Relaxed surfaces of LaAu2Al2 (P4/nmm)

Miller indices refer to the conventional cell with roughly a = 4.5 Å, c = 10.5 Å. A slab's termination, or an adsorbate's site, needn't be the most stable one. Unless it was free, the lattice is the bulk crystal's, which may come from another functional.

A (112) slab (16 Al, 16 Au and 8 La atoms), relaxed in r2SCAN:
40
Lattice="6.3018 0 0 0 12.2251 0 0 0 25.0513" pbc="T T F"
Al 0 11.024 7.907
Au 0 4.754 8.216
La 3.151 6.082 8.545
Au 1.586 9.163 8.493
Au 4.716 9.163 8.493
La 3.151 12.073 8.545
Al 1.727 2.889 8.564
Al 4.575 2.889 8.564
Al 0 7.156 8.949
Au 0 1.013 9.023
Al 3.151 9.34 10.515
Au 3.151 3.263 10.705
Al 1.522 1.281 11.136
Al 4.779 1.281 11.136
Au 1.537 7.396 11.078
Au 4.764 7.396 11.078
La 0 4.391 11.228
La 0 10.44 11.211
Au 3.151 11.551 11.801
Al 3.151 5.486 11.884
Al 0 7.595 13.167
Au 0 1.53 13.25
La 3.151 2.641 13.84
La 3.151 8.69 13.823
Al 1.628 11.799 13.915
Al 4.673 11.799 13.915
Au 1.613 5.685 13.973
Au 4.688 5.685 13.973
Au 0 9.818 14.346
Al 0 3.741 14.537
Au 3.151 12.068 16.028
Al 3.151 5.924 16.102
La 0 1.007 16.507
La 0 6.999 16.506
Al 1.424 10.192 16.488
Al 4.878 10.192 16.488
Au 1.565 3.918 16.558
Au 4.737 3.918 16.558
Au 3.151 8.327 16.836
Al 3.151 2.057 17.144

A (112) slab with O added as an adsorbate (16 Al, 16 Au, 8 La and 1 O atoms), relaxed in r2SCAN with the first 20 atoms held:
41
Lattice="6.3018 0 0 0 12.2251 0 0 0 25.0513" pbc="T T F"
Al 0 11.024 6.657
Au 0 4.754 6.966
Au 1.586 9.163 7.243
Au 4.716 9.163 7.243
Al 1.727 2.889 7.314
Al 4.575 2.889 7.314
La 3.151 6.082 7.295
La 3.151 12.073 7.295
Al 0 7.156 7.699
Au 0 1.013 7.773
Al 3.151 9.34 9.265
Au 3.151 3.263 9.455
Au 1.537 7.396 9.828
Au 4.764 7.396 9.828
Al 1.522 1.281 9.886
Al 4.779 1.281 9.886
La 0 4.391 9.978
La 0 10.44 9.961
Al 3.151 5.486 10.634
Au 3.151 11.551 10.551
Al 0 7.576 11.897
Au 0 1.6 11.98
La 3.151 2.664 12.591
La 3.151 8.73 12.592
Al 1.579 11.841 12.634
Al 4.723 11.841 12.634
Au 1.636 5.708 12.723
Au 4.666 5.708 12.723
Au 0 9.781 13.143
Al 0 3.785 13.295
Au 3.151 12.175 14.703
Al 3.151 5.987 14.862
La 0 6.998 15.215
Au 1.576 3.975 15.316
Au 4.726 3.975 15.316
Al 1.447 10.317 15.257
Al 4.855 10.317 15.257
La 0 1.045 15.351
Au 3.151 8.424 15.615
Al 3.151 2.112 15.926
O 0 10.989 16.118
